Relaxed crystal structures

SrHgBr4 (I41/a), relaxed in r2SCAN+rVV10:
{"group": "I4_1/a", "origin": 2, "cell": {"a": 7.099, "c": 15.162}, "sites": [["Sr", "4a", 0, 0.25, 0.125], ["Hg", "4b", 0, 0.25, 0.625], ["Br", "16f", 0.1782, 0.019, 0.2868]]}

BaSrI4 (I41/amd), relaxed in r2SCAN+rVV10:
{"group": "I4_1/amd", "origin": 2, "cell": {"a": 8.118, "c": 16.195}, "sites": [["Ba", "4a", 0, 0.75, 0.125], ["Sr", "4b", 0, 0.25, 0.375], ["I", "16f", 0.258, 0, 0]]}

SrCaI4 (Imma), relaxed in r2SCAN+rVV10:
{"group": "Imma", "cell": {"a": 8.907, "b": 9.303, "c": 12.806}, "sites": [["Sr", "4a", 0, 0, 0], ["Ca", "4d", 0.25, 0.25, 0.75], ["I", "8h", 0, 0.9881, 0.2548], ["I", "8i", 0.257, 0.25, 0.9952]]}

BaSrI4 (Imma), relaxed in r2SCAN+rVV10:
{"group": "Imma", "cell": {"a": 9.974, "b": 9.288, "c": 13.484}, "sites": [["Sr", "4a", 0, 0, 0], ["Ba", "4d", 0.25, 0.25, 0.75], ["I", "8h", 0, 0.0046, 0.2433], ["I", "8i", 0.2325, 0.25, 0.0047]]}

SrPbI4 (Imma), relaxed in r2SCAN+rVV10:
{"group": "Imma", "cell": {"a": 8.999, "b": 9.293, "c": 12.939}, "sites": [["Sr", "4a", 0, 0, 0], ["Pb", "4d", 0.25, 0.25, 0.75], ["I", "8h", 0, 1.0008, 0.253], ["I", "8i", 0.2557, 0.25, 0.9999]]}

SrCaI4 (I-4m2), relaxed in r2SCAN+rVV10:
{"group": "I-4m2", "cell": {"a": 6.388, "c": 13.126}, "sites": [["Sr", "2a", 0, 0, 0], ["Ca", "2c", 0, 0.5, 0.25], ["I", "4e", 0, 0, 0.2484], ["I", "4f", 0, 0.5, 0.0144]]}

SrCaAt4 (P2/m), relaxed in r2SCAN+rVV10:
{"group": "P2/m", "cell": {"a": 7.393, "b": 4.771, "c": 7.925, "beta": 89.97}, "sites": [["Sr", "1a", 0, 0, 0], ["Ca", "1h", 0.5, 0.5, 0.5], ["At", "2m", 0.2511, 0, 0.3561], ["At", "2n", 0.7346, 0.5, 0.1568]]}

BaSrI4 (Pm), relaxed in r2SCAN+rVV10:
{"group": "Pm", "cell": {"a": 6.487, "b": 5.078, "c": 8.946, "beta": 114.23}, "sites": [["Ba", "1a", 0.1304, 0, 0.2381], ["Sr", "1b", 0.3655, 0.5, 0.7902], ["I", "1a", 0.5368, 0, 0.07], ["I", "1b", 0.951, 0.5, 0.941], ["I", "1b", 0.4747, 0.5, 0.4589], ["I", "1a", 0.0423, 0, 0.5909]]}

BaSrAt4 (Pm), relaxed in r2SCAN+rVV10:
{"group": "Pm", "cell": {"a": 6.735, "b": 5.119, "c": 9.172, "beta": 114.42}, "sites": [["Ba", "1a", 0.1304, 0, 0.2381], ["Sr", "1b", 0.3713, 0.5, 0.7898], ["At", "1a", 0.5406, 0, 0.0749], ["At", "1b", 0.9524, 0.5, 0.9375], ["At", "1b", 0.4836, 0.5, 0.4596], ["At", "1a", 0.0383, 0, 0.5886]]}

BaSrAt4 (Pm), relaxed in r2SCAN:
{"group": "Pm", "cell": {"a": 6.799, "b": 5.227, "c": 9.262, "beta": 114.49}, "sites": [["Ba", "1a", 0.1304, 0, 0.2381], ["Sr", "1b", 0.3651, 0.5, 0.7903], ["At", "1a", 0.5381, 0, 0.0721], ["At", "1b", 0.951, 0.5, 0.9411], ["At", "1b", 0.4737, 0.5, 0.46], ["At", "1a", 0.0416, 0, 0.5898]]}

RaSrAt4 (Pm), relaxed in r2SCAN+rVV10:
{"group": "Pm", "cell": {"a": 6.768, "b": 5.194, "c": 9.293, "beta": 113.99}, "sites": [["Ra", "1a", 0.1304, 0, 0.2381], ["Sr", "1b", 0.3689, 0.5, 0.7879], ["At", "1a", 0.5357, 0, 0.0662], ["At", "1b", 0.9495, 0.5, 0.9337], ["At", "1b", 0.4892, 0.5, 0.4645], ["At", "1a", 0.0417, 0, 0.5942]]}

RaSrAt4 (Pm), relaxed in r2SCAN:
{"group": "Pm", "cell": {"a": 6.833, "b": 5.309, "c": 9.388, "beta": 114.11}, "sites": [["Ra", "1a", 0.1304, 0, 0.2381], ["Sr", "1b", 0.3613, 0.5, 0.7885], ["At", "1a", 0.5332, 0, 0.0636], ["At", "1b", 0.9481, 0.5, 0.9376], ["At", "1b", 0.4781, 0.5, 0.4657], ["At", "1a", 0.0442, 0, 0.5952]]}

RaSrAt4 (P21/m), relaxed in r2SCAN+rVV10:
{"group": "P2_1/m", "cell": {"a": 9.124, "b": 5.465, "c": 10.851, "beta": 93.57}, "sites": [["Ra", "2e", 0.2492, 0.25, 0.1199], ["Sr", "2e", 0.739, 0.25, 0.398], ["At", "2e", 0.1371, 0.25, 0.4393], ["At", "2e", 0.6499, 0.25, 0.0896], ["At", "2e", 0.0126, 0.25, 0.8297], ["At", "2e", 0.5294, 0.25, 0.6617]]}

RaSrAt4 (P21/m), relaxed in r2SCAN+rVV10:
{"group": "P2_1/m", "cell": {"a": 12.969, "b": 5.147, "c": 8.971, "beta": 89.52}, "sites": [["Ra", "2e", 0.1771, 0.25, 0.132], ["Sr", "2e", 0.6687, 0.25, 0.3708], ["At", "2e", 0.3975, 0.25, 0.3827], ["At", "2e", 0.8898, 0.25, 0.1389], ["At", "2e", 0.3908, 0.25, 0.8672], ["At", "2e", 0.8794, 0.25, 0.5993]]}
